Relaxed point defects in CuBeGaSe3 (Cm)

Each is one defect in a periodic cell, named by the atoms that it adds and removes. Nearby atoms may have rearranged, and its site needn't be the most stable one. Unless it was free, the lattice is the bulk crystal's, which may come from another functional.

One interstitial Ga atom (Be9Cu9Ga10Se27, charge +2, atomic moments summing to 0.8 μB), relaxed in r2SCAN:
55
Lattice="-10.3908 0 -4.9383 0 11.5239 0 8.7108 5.762 -4.9571" pbc="T T T"
Cu -1.647 13.411 -9.849
Ga -2.234 7.67 -8.847
Be -4.525 3.813 -8.17
Be -4.527 11.619 -8.167
Be 1.868 13.481 -8.188
Be -4.661 7.716 -8.147
Se -0.336 5.713 -7.785
Se -0.332 9.649 -7.768
Se -0.374 13.441 -7.837
Ga 5.236 9.607 -6.578
Ga 5.23 17.269 -6.597
Ga -7.348 1.913 -6.493
Ga -1.106 3.776 -6.465
Ga -7.432 5.726 -6.477
Ga -7.442 9.611 -6.474
Ga -1.108 11.575 -6.467
Ga 5.258 13.433 -6.497
Ga -1.014 7.673 -6.386
Se -3.468 3.826 -6.258
Se 2.892 5.731 -6.265
Se 2.896 9.591 -6.26
Se -3.47 11.517 -6.257
Se 2.901 13.423 -6.258
Se -3.468 7.661 -6.239
Cu -10.327 3.909 -4.96
Cu 2.39 7.636 -4.971
Cu -3.98 9.576 -4.952
Cu -3.986 5.708 -4.925
Cu -10.333 11.398 -4.947
Cu 2.38 11.49 -4.942
Cu -3.985 13.415 -4.937
Cu 2.377 15.31 -4.938
Se 0.037 3.876 -4.353
Se -6.317 5.814 -4.35
Se 6.3 5.756 -4.406
Se -6.32 9.629 -4.354
Se 6.307 9.683 -4.391
Se 0.036 11.557 -4.352
Se 6.402 13.481 -4.37
Se -6.324 1.965 -4.332
Se 0.073 7.717 -4.292
Be -6.81 0.023 -3.256
Be -0.517 1.955 -3.3
Be -6.811 3.902 -3.245
Be -0.496 5.773 -3.236
Be -0.503 9.658 -3.241
Se -2.729 1.918 -2.901
Se 3.646 3.83 -2.912
Se -2.723 5.769 -2.896
Se 3.57 7.674 -2.885
Se -2.727 9.579 -2.901
Se 3.636 11.516 -2.905
Se 0.628 1.922 -1.401
Se 0.578 5.784 -1.313
Se 0.571 9.553 -1.322

Se in place of one Cu atom (Be9Cu8Ga9Se28, charge +1), loosely relaxed in r2SCAN:
54
Lattice="-10.3908 0 -4.9383 0 11.5239 0 8.7108 5.762 -4.9571" pbc="T T T"
Cu -1.669 13.416 -9.843
Be 1.846 9.641 -8.165
Be -4.5 11.521 -8.181
Be 1.844 13.47 -8.155
Be -4.543 3.793 -8.107
Be 1.825 5.794 -8.109
Be -4.569 7.738 -8.128
Se -0.354 5.73 -7.764
Se -0.394 9.57 -7.843
Se -0.392 13.446 -7.818
Ga -7.277 1.913 -6.456
Ga -1.104 3.859 -6.496
Ga 5.231 5.741 -6.513
Ga -1.115 7.63 -6.522
Ga 5.26 9.58 -6.491
Ga -1.117 11.498 -6.532
Ga 5.258 13.413 -6.487
Ga -7.453 5.76 -6.435
Ga -7.355 9.622 -6.415
Se -3.467 3.808 -6.215
Se 2.881 5.75 -6.224
Se -3.483 7.657 -6.238
Se 2.896 9.577 -6.234
Se -3.475 11.494 -6.247
Se 2.895 13.433 -6.227
Cu -10.35 3.842 -4.943
Cu -3.996 5.716 -4.912
Cu 2.36 7.643 -4.907
Cu -3.992 9.557 -4.916
Cu 2.374 11.48 -4.932
Cu -3.979 13.387 -4.903
Cu 2.37 15.333 -4.913
Se 0.012 3.895 -4.379
Se 0.003 7.703 -4.383
Se 6.404 9.6 -4.356
Se 0.014 11.541 -4.397
Se -6.317 1.944 -4.28
Se -6.337 5.798 -4.31
Se -6.324 9.648 -4.273
Se 6.378 13.455 -4.343
Se 6.08 5.731 -4.238
Be -0.524 13.494 -3.377
Be -0.52 5.799 -3.26
Be -0.553 9.608 -3.347
Se -2.725 1.908 -2.868
Se 3.628 3.852 -2.867
Se -2.744 5.737 -2.867
Se -2.753 9.581 -2.867
Se 3.638 11.504 -2.89
Se 3.583 7.7 -2.847
Se 0.716 2.135 -1.53
Se 0.566 9.507 -1.397
Se 0.547 5.798 -1.316
Se -0.342 11.649 -0.698

Se in place of one Be atom (Be8Cu9Ga9Se28, charge +2), relaxed in r2SCAN:
54
Lattice="-10.3908 0 -4.9383 0 11.5239 0 8.7108 5.762 -4.9571" pbc="T T T"
Cu -1.647 9.568 -9.873
Cu -1.661 13.39 -9.869
Be -4.548 3.854 -8.216
Se 1.741 5.779 -8.16
Be -4.545 7.749 -8.211
Be 1.851 9.712 -8.197
Be -4.5 11.555 -8.193
Be 1.8 13.402 -8.17
Se -0.378 9.564 -7.845
Se -0.419 13.425 -7.826
Se -0.793 5.706 -7.736
Ga -7.458 1.957 -6.537
Ga -7.505 5.758 -6.495
Ga 5.272 9.604 -6.486
Ga -1.05 11.482 -6.489
Ga 5.258 13.421 -6.486
Ga -1.19 3.701 -6.391
Ga -1.168 7.753 -6.429
Se -3.539 3.878 -6.253
Se -3.529 7.668 -6.257
Se 2.901 9.6 -6.274
Se -3.421 11.508 -6.272
Se 2.884 13.414 -6.268
Se 2.947 5.715 -6.085
Cu 2.346 7.684 -4.957
Cu -3.951 9.585 -4.972
Cu -3.849 13.427 -4.989
Cu 8.684 17.249 -4.961
Cu -4.01 5.755 -4.892
Cu 2.39 11.478 -4.906
Cu 2.317 15.254 -4.92
Se -6.132 2.276 -4.535
Se -6.239 9.356 -4.513
Se -6.36 5.823 -4.371
Se 6.354 5.799 -4.363
Se 6.4 9.641 -4.361
Se 6.385 13.481 -4.36
Se -0.004 3.859 -4.32
Se 0.003 7.714 -4.342
Se 0.044 11.552 -4.341
Be -0.467 1.928 -3.209
Be -0.522 5.794 -3.226
Be -0.496 9.646 -3.243
Se -2.714 1.925 -2.882
Se 3.61 3.875 -2.942
Se -2.749 5.756 -2.878
Se 3.608 7.664 -2.928
Se -2.743 9.58 -2.895
Se 3.653 11.53 -2.875
Ga 2.865 9.594 -1.645
Ga -3.325 11.517 -1.589
Se 0.582 1.9 -1.274
Se 0.531 5.744 -1.306
Se 0.527 9.576 -1.297

Cu in place of one Se atom (Be9Cu10Ga9Se26, charge +1), relaxed in r2SCAN:
54
Lattice="-10.3908 0 -4.9383 0 11.5239 0 8.7108 5.762 -4.9571" pbc="T T T"
Cu -1.639 17.257 -9.861
Be -4.492 3.891 -8.214
Be -4.482 7.695 -8.207
Be 1.83 9.61 -8.217
Be -4.499 11.553 -8.197
Be 1.828 13.46 -8.213
Se -0.363 5.74 -7.799
Se -0.392 9.583 -7.84
Se -0.397 13.413 -7.844
Ga -7.461 1.884 -6.511
Ga -1.121 3.787 -6.513
Ga -7.479 5.743 -6.476
Ga 4.99 5.765 -6.458
Ga -1.112 7.687 -6.497
Ga -7.482 9.603 -6.514
Ga 5.326 9.568 -6.516
Ga -1.104 11.496 -6.492
Ga 5.31 13.462 -6.513
Se -3.476 3.828 -6.267
Se -3.468 7.664 -6.259
Se 2.931 9.558 -6.308
Se -3.467 11.499 -6.258
Se 2.918 13.456 -6.294
Cu 2.621 5.786 -6.139
Cu 2.407 11.479 -4.981
Cu -10.354 3.801 -4.926
Cu -3.985 5.721 -4.932
Cu -10.364 7.639 -4.926
Cu -3.967 9.561 -4.915
Cu -3.963 13.405 -4.934
Cu 2.315 15.197 -4.851
Cu 2.317 7.887 -4.801
Se -6.325 1.927 -4.36
Se 0.008 3.885 -4.368
Se -6.337 5.776 -4.352
Se 6.381 5.796 -4.407
Se 0.007 7.71 -4.352
Se -6.342 9.611 -4.374
Se 6.406 9.634 -4.365
Se 0.049 11.55 -4.37
Se 6.395 13.48 -4.365
Be -6.919 11.521 -3.409
Be -0.486 1.904 -3.233
Be -0.515 5.798 -3.23
Be -0.511 9.677 -3.221
Se -2.749 1.882 -2.882
Se 3.647 3.842 -2.895
Se -2.741 5.758 -2.886
Se 3.672 7.653 -2.865
Se -2.762 9.646 -2.855
Se 3.644 11.506 -2.92
Se 0.569 1.904 -1.31
Se 0.548 5.746 -1.316
Se 0.548 9.592 -1.299

Cu in place of one Se atom (Be9Cu10Ga9Se26, charge -1), loosely relaxed in r2SCAN:
54
Lattice="-10.3908 0 -4.9383 0 11.5239 0 8.7108 5.762 -4.9571" pbc="T T T"
Cu -1.617 9.518 -9.803
Cu -1.751 17.113 -9.849
Cu -1.638 13.41 -9.748
Be 1.812 9.651 -8.163
Be -4.518 11.568 -8.163
Be 1.803 13.439 -8.174
Be -4.649 3.876 -8.117
Be -4.495 7.744 -8.108
Se -0.372 9.492 -7.758
Ga -1.374 15.893 -7.805
Se -0.359 13.437 -7.741
Ga -7.529 1.911 -6.491
Ga 5.309 5.758 -6.516
Ga -0.836 7.299 -6.477
Ga -7.475 9.609 -6.471
Ga 5.27 9.603 -6.482
Ga -1.074 11.484 -6.519
Ga 5.253 13.422 -6.476
Cu 0.384 5.261 -6.391
Ga -7.512 5.748 -6.413
Se -3.426 3.842 -6.349
Se 2.891 5.849 -6.268
Se -3.328 7.632 -6.271
Se 2.899 9.611 -6.241
Se -3.462 11.502 -6.243
Se 2.883 13.492 -6.24
Cu 2.198 3.914 -4.984
Cu -3.971 5.707 -4.978
Cu -3.955 9.514 -4.967
Cu -3.98 13.466 -4.989
Cu 2.361 11.529 -4.937
Cu 2.355 7.71 -4.839
Se -6.359 1.96 -4.368
Se -0.102 3.966 -4.36
Se -6.307 5.782 -4.327
Se 6.311 5.817 -4.334
Se -6.348 9.645 -4.333
Se 6.39 9.647 -4.337
Se 0.009 11.576 -4.336
Se 6.357 13.5 -4.335
Se 0.038 7.772 -4.191
Be -6.754 0.06 -3.273
Be -0.484 1.993 -3.261
Be -0.457 5.796 -3.152
Be -0.502 9.67 -3.224
Se -2.75 1.929 -2.903
Se 3.512 3.85 -2.899
Se -2.757 5.758 -2.866
Se -2.751 9.599 -2.878
Se 3.615 11.528 -2.882
Se 3.651 7.672 -2.815
Se 0.553 9.533 -1.314
Se 0.503 1.828 -1.246
Se 0.528 5.735 -1.19

Cu in place of one Se atom (Be9Cu10Ga9Se26, charge -3), loosely relaxed in r2SCAN:
54
Lattice="-10.3908 0 -4.9383 0 11.5239 0 8.7108 5.762 -4.9571" pbc="T T T"
Cu -1.651 9.609 -9.79
Cu -1.612 13.501 -9.74
Ga -0.488 5.66 -8.208
Be 1.744 9.568 -8.154
Be 1.812 13.378 -8.204
Be -4.543 7.711 -8.094
Be -4.539 11.582 -8.127
Be -4.552 3.895 -8.012
Be 1.807 16.881 -8.022
Se -0.435 9.593 -7.738
Se -0.325 13.616 -7.724
Ga -1.081 7.319 -6.566
Ga -1.054 11.631 -6.581
Cu 0.34 15.771 -6.569
Ga 5.254 9.598 -6.482
Ga -7.558 1.897 -6.408
Ga -7.515 5.726 -6.418
Ga 5.296 5.793 -6.448
Ga -7.515 9.569 -6.441
Ga 5.282 13.431 -6.441
Se -3.343 3.844 -6.285
Se 2.937 5.712 -6.211
Se -3.506 7.665 -6.199
Se 2.875 9.56 -6.23
Se -3.456 11.562 -6.228
Se 2.907 13.417 -6.241
Cu -4.128 2.011 -4.99
Cu -4.006 5.655 -4.954
Cu 2.308 3.78 -4.872
Cu 2.309 7.611 -4.9
Cu -3.871 9.599 -4.936
Cu 2.347 11.48 -4.907
Se -6.223 9.478 -4.403
Se -0.014 11.599 -4.359
Se -6.477 1.811 -4.255
Se -0.027 3.962 -4.274
Se -6.353 5.694 -4.312
Se 6.352 5.813 -4.31
Se -0.027 7.726 -4.313
Se 6.348 9.65 -4.315
Se 6.378 13.509 -4.293
Be -0.524 2.047 -3.306
Be -0.5 9.623 -3.286
Be -0.461 5.823 -3.168
Se -2.786 1.938 -2.909
Se -2.76 5.766 -2.856
Se 3.588 7.644 -2.854
Se 3.579 3.811 -2.825
Se -2.725 9.613 -2.831
Se 3.589 11.512 -2.834
Se 0.507 9.6 -1.354
Se 0.454 1.991 -1.349
Se 0.522 5.819 -1.188
Cu -0.095 11.565 -0.147

Cu in place of one Se atom (Be9Cu10Ga9Se26, charge -2, atomic moments summing to 0.6 μB), loosely relaxed in r2SCAN:
54
Lattice="-10.3908 0 -4.9383 0 11.5239 0 8.7108 5.762 -4.9571" pbc="T T T"
Cu -1.616 9.544 -9.793
Cu -1.612 13.447 -9.744
Be 1.82 5.71 -8.152
Be 1.79 9.605 -8.164
Be -4.517 11.579 -8.158
Be 1.785 13.432 -8.179
Be -4.594 3.906 -8.098
Be -4.528 7.74 -8.094
Ga -1.247 16.09 -7.871
Se -0.387 9.469 -7.745
Se -0.364 13.493 -7.715
Ga -0.965 7.192 -6.558
Ga -1.058 11.496 -6.564
Ga -7.503 1.905 -6.463
Ga 5.317 5.795 -6.501
Ga -7.492 9.591 -6.469
Ga 5.272 9.614 -6.486
Ga 5.261 13.435 -6.475
Se -3.352 3.878 -6.354
Ga -7.51 5.746 -6.412
Cu 0.441 5.21 -6.347
Se 2.917 5.785 -6.271
Se -3.44 7.677 -6.227
Se 2.899 9.576 -6.242
Se -3.454 11.529 -6.246
Se 2.888 13.466 -6.244
Cu -3.984 1.981 -4.999
Cu -3.99 5.701 -4.973
Cu 8.65 17.189 -4.96
Cu 2.25 3.858 -4.933
Cu 2.326 7.648 -4.88
Cu -3.971 9.574 -4.935
Cu 2.364 11.497 -4.939
Se 0.008 11.567 -4.356
Se -6.376 1.893 -4.326
Se -0.069 3.954 -4.318
Se -6.33 5.753 -4.315
Se 6.331 5.839 -4.329
Se 0.004 7.739 -4.257
Se -6.345 9.609 -4.346
Se 6.38 9.651 -4.332
Se 6.372 13.516 -4.331
Be -0.471 1.997 -3.271
Be -0.503 9.637 -3.266
Be -0.449 5.804 -3.154
Se -2.726 1.957 -2.911
Se 3.556 3.844 -2.87
Se -2.751 5.769 -2.866
Se -2.743 9.609 -2.864
Se 3.616 11.517 -2.876
Se 3.615 7.662 -2.846
Se 0.52 1.872 -1.265
Se 0.533 9.554 -1.344
Se 0.53 5.758 -1.183

Cu in place of one Ga atom (Be9Cu10Ga8Se27, charge -2), loosely relaxed in r2SCAN:
54
Lattice="-10.3908 0 -4.9383 0 11.5239 0 8.7108 5.762 -4.9571" pbc="T T T"
Cu -1.661 9.554 -9.878
Cu -1.663 13.423 -9.876
Cu -1.71 17.245 -9.865
Be -4.496 3.944 -8.207
Be -4.49 7.628 -8.21
Be 1.849 9.629 -8.181
Be -4.521 11.55 -8.214
Be 1.851 13.494 -8.178
Be 1.816 5.8 -8.101
Se -0.437 5.761 -7.833
Se -0.402 9.602 -7.826
Se -0.401 13.437 -7.823
Ga 5.3 9.528 -6.562
Ga 5.299 13.508 -6.561
Ga -7.472 1.917 -6.476
Ga -1.123 3.843 -6.478
Ga -7.472 5.745 -6.506
Cu 5.291 5.76 -6.513
Ga -1.13 7.669 -6.471
Ga -7.471 9.565 -6.476
Ga -1.121 11.516 -6.471
Se 2.909 5.739 -6.287
Se 2.915 9.583 -6.267
Se -3.491 11.516 -6.264
Se 2.914 13.427 -6.263
Se -3.489 3.823 -6.247
Se -3.493 7.692 -6.241
Cu 2.368 7.6 -4.969
Cu 2.365 15.369 -4.974
Cu -3.986 5.736 -4.925
Cu -3.985 9.578 -4.882
Cu 2.376 11.48 -4.939
Cu -3.978 13.415 -4.893
Se 0.024 3.891 -4.357
Se 6.358 5.787 -4.372
Se 0.026 7.713 -4.355
Se 6.372 9.62 -4.375
Se 0.019 11.561 -4.351
Se 6.37 13.487 -4.371
Se -6.353 1.952 -4.338
Se -6.36 5.801 -4.35
Se -6.356 9.652 -4.335
Be -0.558 1.988 -3.248
Be -0.517 5.803 -3.246
Be -0.565 9.61 -3.244
Se -2.723 1.889 -2.879
Se 3.62 3.827 -2.903
Se -2.738 5.763 -2.874
Se 3.621 7.663 -2.907
Se -2.732 9.635 -2.86
Se 3.626 11.509 -2.88
Se 0.545 1.898 -1.325
Se 0.546 5.752 -1.307
Se 0.545 9.6 -1.322

Cu in place of one Ga atom (Be9Cu10Ga8Se27, charge -1, atomic moments summing to 0.9 μB), loosely relaxed in r2SCAN:
54
Lattice="-10.3908 0 -4.9383 0 11.5239 0 8.7108 5.762 -4.9571" pbc="T T T"
Cu -1.661 9.562 -9.876
Cu -1.661 13.423 -9.877
Cu -1.706 17.249 -9.87
Be -4.485 3.925 -8.211
Be -4.493 7.638 -8.202
Be 1.835 9.63 -8.186
Be -4.521 11.546 -8.209
Be 1.844 13.482 -8.186
Be 1.811 5.792 -8.138
Se -0.436 5.757 -7.838
Se -0.41 9.587 -7.823
Se -0.404 13.444 -7.827
Ga 5.319 13.498 -6.551
Ga -7.478 1.905 -6.476
Ga -1.116 3.842 -6.487
Ga -7.483 5.745 -6.497
Cu 5.277 5.766 -6.499
Ga -1.129 7.662 -6.472
Ga 5.302 9.531 -6.54
Ga -7.475 9.568 -6.483
Ga -1.114 11.514 -6.486
Se 2.907 5.756 -6.289
Se 2.907 9.593 -6.263
Se -3.486 11.518 -6.261
Se 2.922 13.444 -6.266
Se -3.482 3.828 -6.245
Se -3.493 7.693 -6.234
Cu 2.356 7.613 -4.986
Cu 2.37 15.371 -4.968
Cu -3.983 5.741 -4.93
Cu -3.983 9.589 -4.891
Cu 2.373 11.499 -4.945
Cu -3.974 13.429 -4.912
Se 0.022 3.889 -4.354
Se -6.351 5.794 -4.353
Se 6.361 5.79 -4.365
Se 6.378 9.62 -4.368
Se 0.012 11.559 -4.357
Se 6.376 13.478 -4.368
Se -6.352 1.952 -4.338
Se 0.019 7.719 -4.35
Se -6.359 9.638 -4.343
Be -0.545 1.959 -3.236
Be -0.518 5.804 -3.239
Be -0.555 9.614 -3.234
Se -2.742 1.886 -2.888
Se 3.632 3.827 -2.889
Se -2.744 5.751 -2.874
Se 3.62 7.658 -2.899
Se -2.732 9.635 -2.865
Se 3.625 11.512 -2.884
Se 0.545 1.904 -1.313
Se 0.54 5.752 -1.304
Se 0.547 9.599 -1.31

Be in place of one Se atom (Be10Cu9Ga9Se26, charge +2), loosely relaxed in r2SCAN:
54
Lattice="-10.3908 0 -4.9383 0 11.5239 0 8.7108 5.762 -4.9571" pbc="T T T"
Cu -1.659 9.598 -9.874
Be -4.501 3.941 -8.171
Be -4.474 7.736 -8.157
Be 1.794 9.647 -8.217
Be 1.746 13.419 -8.231
Be -4.479 11.552 -8.144
Se -0.518 5.808 -7.794
Se -0.416 9.624 -7.831
Se -0.433 13.435 -7.812
Ga -7.504 1.958 -6.527
Ga -1.138 3.828 -6.473
Ga -7.511 5.765 -6.481
Ga -1.155 7.764 -6.454
Ga 5.36 9.544 -6.502
Ga -1.143 11.512 -6.473
Ga 5.487 13.314 -6.461
Se 3.018 13.583 -6.383
Ga 4.786 5.797 -6.325
Se 2.955 9.597 -6.346
Se -3.492 3.824 -6.225
Se -3.512 7.737 -6.176
Se -3.501 11.477 -6.179
Cu 8.681 5.787 -4.953
Cu -3.986 5.743 -4.94
Cu -10.355 7.662 -4.923
Cu 2.349 11.303 -4.862
Cu -3.971 13.406 -4.885
Cu 2.411 15.315 -4.931
Cu 2.299 8.12 -4.693
Cu -4.07 9.599 -4.686
Se -6.363 1.964 -4.37
Se 0.071 3.897 -4.39
Se -6.353 5.796 -4.366
Se 6.329 5.837 -4.371
Se 0.018 7.737 -4.351
Se 0.037 11.585 -4.367
Se -6.467 9.687 -4.318
Se 6.399 9.655 -4.334
Se 6.429 13.488 -4.281
Be -7.214 0.113 -3.588
Be -0.468 5.788 -3.257
Be -0.417 9.668 -3.27
Be -0.515 1.944 -3.228
Se 3.642 3.886 -2.901
Se -2.697 5.692 -2.926
Se 3.673 7.68 -2.852
Se 3.655 11.571 -2.904
Se -2.776 1.84 -2.831
Se -2.691 9.583 -2.744
Be -5.022 9.749 -2.419
Ga 2.86 9.637 -1.706
Se 0.539 1.946 -1.312
Se 0.532 5.773 -1.315
Se 0.535 9.633 -1.286

Be in place of one Se atom (Be10Cu9Ga9Se26, charge -2), loosely relaxed in r2SCAN:
54
Lattice="-10.3908 0 -4.9383 0 11.5239 0 8.7108 5.762 -4.9571" pbc="T T T"
Cu -1.689 9.594 -9.871
Be -4.501 3.927 -8.166
Be 1.81 9.771 -8.181
Be -4.55 11.614 -8.194
Be 1.874 13.712 -8.116
Se -0.554 5.827 -7.848
Be 1.668 6.014 -7.77
Se -0.451 9.67 -7.807
Se -0.388 13.549 -7.818
Be 3.008 16.214 -6.706
Ga -1.163 3.915 -6.474
Ga -1.28 7.718 -6.476
Ga 5.217 9.615 -6.516
Ga -1.102 11.606 -6.474
Ga 5.387 13.563 -6.531
Ga -7.434 1.835 -6.408
Ga -7.08 9.196 -6.428
Ga 5.027 17.074 -6.405
Se -3.669 7.771 -6.305
Se 2.853 9.638 -6.251
Se -3.474 11.603 -6.253
Se -3.522 3.874 -6.187
Se 2.966 13.73 -6.152
Cu 2.487 6.445 -5.6
Cu -10.331 7.753 -4.956
Cu -4.074 5.834 -4.935
Cu -3.951 9.668 -4.865
Cu 2.452 11.571 -4.892
Cu -4.035 1.923 -4.825
Cu 2.229 3.996 -4.687
Se 0.058 7.645 -4.481
Se 6.482 5.736 -4.402
Se -6.431 5.98 -4.36
Se 6.337 9.651 -4.374
Se 0.072 11.614 -4.371
Se 6.431 13.53 -4.352
Se -0.113 3.9 -4.292
Se -6.397 2.027 -4.197
Se -6.202 9.974 -3.912
Se 3.469 7.356 -3.489
Be 5.733 7.597 -3.395
Be -0.322 9.543 -3.282
Be -0.563 1.924 -3.182
Be -0.551 5.873 -3.237
Se -2.5 9.566 -2.963
Se -2.794 5.811 -2.883
Se -2.798 1.871 -2.777
Se 3.656 3.816 -2.769
Se 3.67 11.53 -2.846
Ga 2.903 5.869 -1.662
Se 0.75 9.564 -1.408
Se 0.564 1.93 -1.293
Se 0.524 5.783 -1.306
Cu 0.087 11.403 -0.118

Be in place of one Se atom (Be10Cu9Ga9Se26, charge -4), loosely relaxed in r2SCAN:
54
Lattice="-10.3908 0 -4.9383 0 11.5239 0 8.7108 5.762 -4.9571" pbc="T T T"
Cu -0.814 5.759 -9.46
Be -4.474 11.543 -8.205
Be -4.391 3.979 -8.148
Be -4.394 7.588 -8.148
Se -0.378 9.598 -7.802
Se -0.401 13.473 -7.765
Be -0.133 5.732 -7.43
Se 1.91 5.732 -6.623
Ga -1.148 7.387 -6.586
Ga 5.301 9.531 -6.551
Ga -1.185 4.131 -6.534
Ga -1.022 11.517 -6.535
Ga 5.296 13.483 -6.541
Se 2.905 9.551 -6.339
Se -3.412 11.497 -6.277
Se 2.896 13.444 -6.335
Se -3.559 3.735 -6.161
Se -3.534 7.752 -6.162
Ga 4.802 5.779 -5.924
Cu 2.204 7.574 -5.076
Cu 2.169 15.357 -5.09
Cu -4.01 5.736 -4.964
Cu 2.374 11.468 -5.004
Cu -10.295 3.794 -4.92
Cu -10.301 7.718 -4.898
Cu -3.934 9.641 -4.798
Cu -3.926 13.318 -4.822
Se -6.329 1.98 -4.501
Se -6.337 9.609 -4.495
Se -6.388 5.809 -4.422
Se 6.418 9.613 -4.38
Se 6.41 13.485 -4.369
Se -0.093 7.772 -4.26
Se 0.025 11.545 -4.338
Se -0.102 3.811 -4.245
Se 6.848 5.779 -4.188
Be -7.312 11.563 -3.833
Be -6.918 3.864 -3.31
Be -6.937 7.746 -3.3
Be -0.539 1.938 -3.165
Be -0.499 5.803 -3.228
Be -0.551 9.621 -3.167
Se 3.627 3.907 -3.104
Se 3.631 7.602 -3.088
Se 3.666 11.51 -2.961
Se -2.758 5.751 -2.878
Se -2.746 1.809 -2.769
Se -2.757 9.693 -2.733
Ga 2.958 1.995 -1.692
Ga 2.909 5.75 -1.655
Ga 2.944 9.502 -1.676
Se 0.63 1.871 -1.291
Se 0.559 5.779 -1.286
Se 0.619 9.671 -1.282

Be in place of one Se atom (Be10Cu9Ga9Se26, charge +1, atomic moments summing to 0.6 μB), loosely relaxed in r2SCAN:
54
Lattice="-10.3908 0 -4.9383 0 11.5239 0 8.7108 5.762 -4.9571" pbc="T T T"
Cu -1.673 9.601 -9.882
Be -4.511 3.938 -8.167
Be 1.808 9.648 -8.199
Be 1.782 13.435 -8.192
Be -4.477 7.7 -8.143
Be -4.492 11.537 -8.145
Se -0.511 5.79 -7.838
Se -0.418 9.619 -7.839
Se -0.419 13.444 -7.822
Ga -7.516 1.944 -6.525
Ga -1.131 3.836 -6.474
Ga -7.484 5.759 -6.489
Ga -1.138 7.735 -6.465
Ga 5.334 9.537 -6.529
Ga -1.145 11.517 -6.488
Ga 5.493 13.34 -6.474
Se 2.918 9.609 -6.294
Se 3.015 13.57 -6.318
Se -3.487 3.81 -6.219
Se -3.493 7.73 -6.167
Se -3.498 11.482 -6.181
Ga 4.21 6.085 -5.868
Cu 2.569 4.187 -5.214
Cu 8.635 5.769 -4.986
Cu 2.516 7.622 -5.005
Cu -3.974 5.734 -4.934
Cu -10.355 7.658 -4.931
Cu 2.359 11.412 -4.889
Cu -3.957 13.401 -4.85
Cu -4.022 9.585 -4.685
Se -6.367 1.959 -4.354
Se 0.137 3.912 -4.427
Se -6.339 5.8 -4.357
Se 6.284 5.82 -4.371
Se 0.11 7.721 -4.396
Se 0.022 11.584 -4.376
Se 6.384 9.642 -4.345
Se -6.425 9.678 -4.299
Se 6.427 13.468 -4.277
Be -7.138 0.071 -3.504
Be -0.449 5.791 -3.289
Be -0.421 9.648 -3.29
Be -0.562 1.94 -3.227
Se 3.618 3.871 -2.934
Se -2.685 5.704 -2.919
Se 3.648 7.681 -2.873
Se 3.641 11.559 -2.896
Se -2.828 1.806 -2.773
Se -2.727 9.623 -2.684
Be -4.942 9.766 -2.379
Ga 2.878 9.611 -1.649
Se 0.519 1.943 -1.321
Se 0.548 5.77 -1.33
Se 0.529 9.621 -1.31

Be in place of one Se atom (Be10Cu9Ga9Se26, charge -1, atomic moments summing to 0.7 μB), loosely relaxed in r2SCAN:
54
Lattice="-10.3908 0 -4.9383 0 11.5239 0 8.7108 5.762 -4.9571" pbc="T T T"
Cu -1.682 9.621 -9.874
Be -4.492 3.923 -8.155
Be 1.805 9.759 -8.186
Be -4.552 11.599 -8.176
Be 1.835 13.647 -8.151
Be 1.718 5.98 -7.884
Se -0.513 5.843 -7.801
Se -0.453 9.674 -7.809
Se -0.406 13.53 -7.815
Be 2.961 16.035 -6.804
Ga -1.147 3.905 -6.47
Ga -1.273 7.749 -6.457
Ga -7.182 9.193 -6.502
Ga 5.22 9.648 -6.502
Ga -1.119 11.594 -6.468
Ga 5.391 13.534 -6.486
Ga -7.442 1.831 -6.412
Ga 5.071 5.702 -6.366
Se -3.664 7.772 -6.301
Se 2.858 9.618 -6.263
Se -3.503 3.878 -6.185
Se -3.486 11.589 -6.234
Se 2.956 13.695 -6.189
Cu 2.762 6.325 -5.678
Cu -4.062 5.833 -4.938
Cu -10.343 7.749 -4.949
Cu -3.977 9.656 -4.864
Cu 2.41 11.49 -4.861
Cu -4.021 1.928 -4.84
Cu 2.28 3.932 -4.685
Se 6.5 5.751 -4.38
Se -6.417 5.955 -4.369
Se -0.001 7.717 -4.427
Se 6.348 9.66 -4.369
Se 0.043 11.625 -4.353
Se -0.062 3.94 -4.3
Se 6.428 13.519 -4.322
Se -6.374 2.02 -4.215
Se -6.283 9.909 -4.009
Se 3.477 7.36 -3.522
Be 5.741 7.627 -3.385
Be -0.53 1.953 -3.182
Be -0.554 5.909 -3.224
Be -0.402 9.62 -3.234
Se -2.797 5.825 -2.883
Se -2.63 9.638 -2.88
Se -2.784 1.909 -2.791
Se 3.673 3.818 -2.757
Se 3.66 11.518 -2.845
Ga 2.909 5.883 -1.665
Se 0.69 9.596 -1.377
Se 0.566 1.95 -1.285
Se 0.535 5.804 -1.309
Cu 0.11 11.451 -0.062
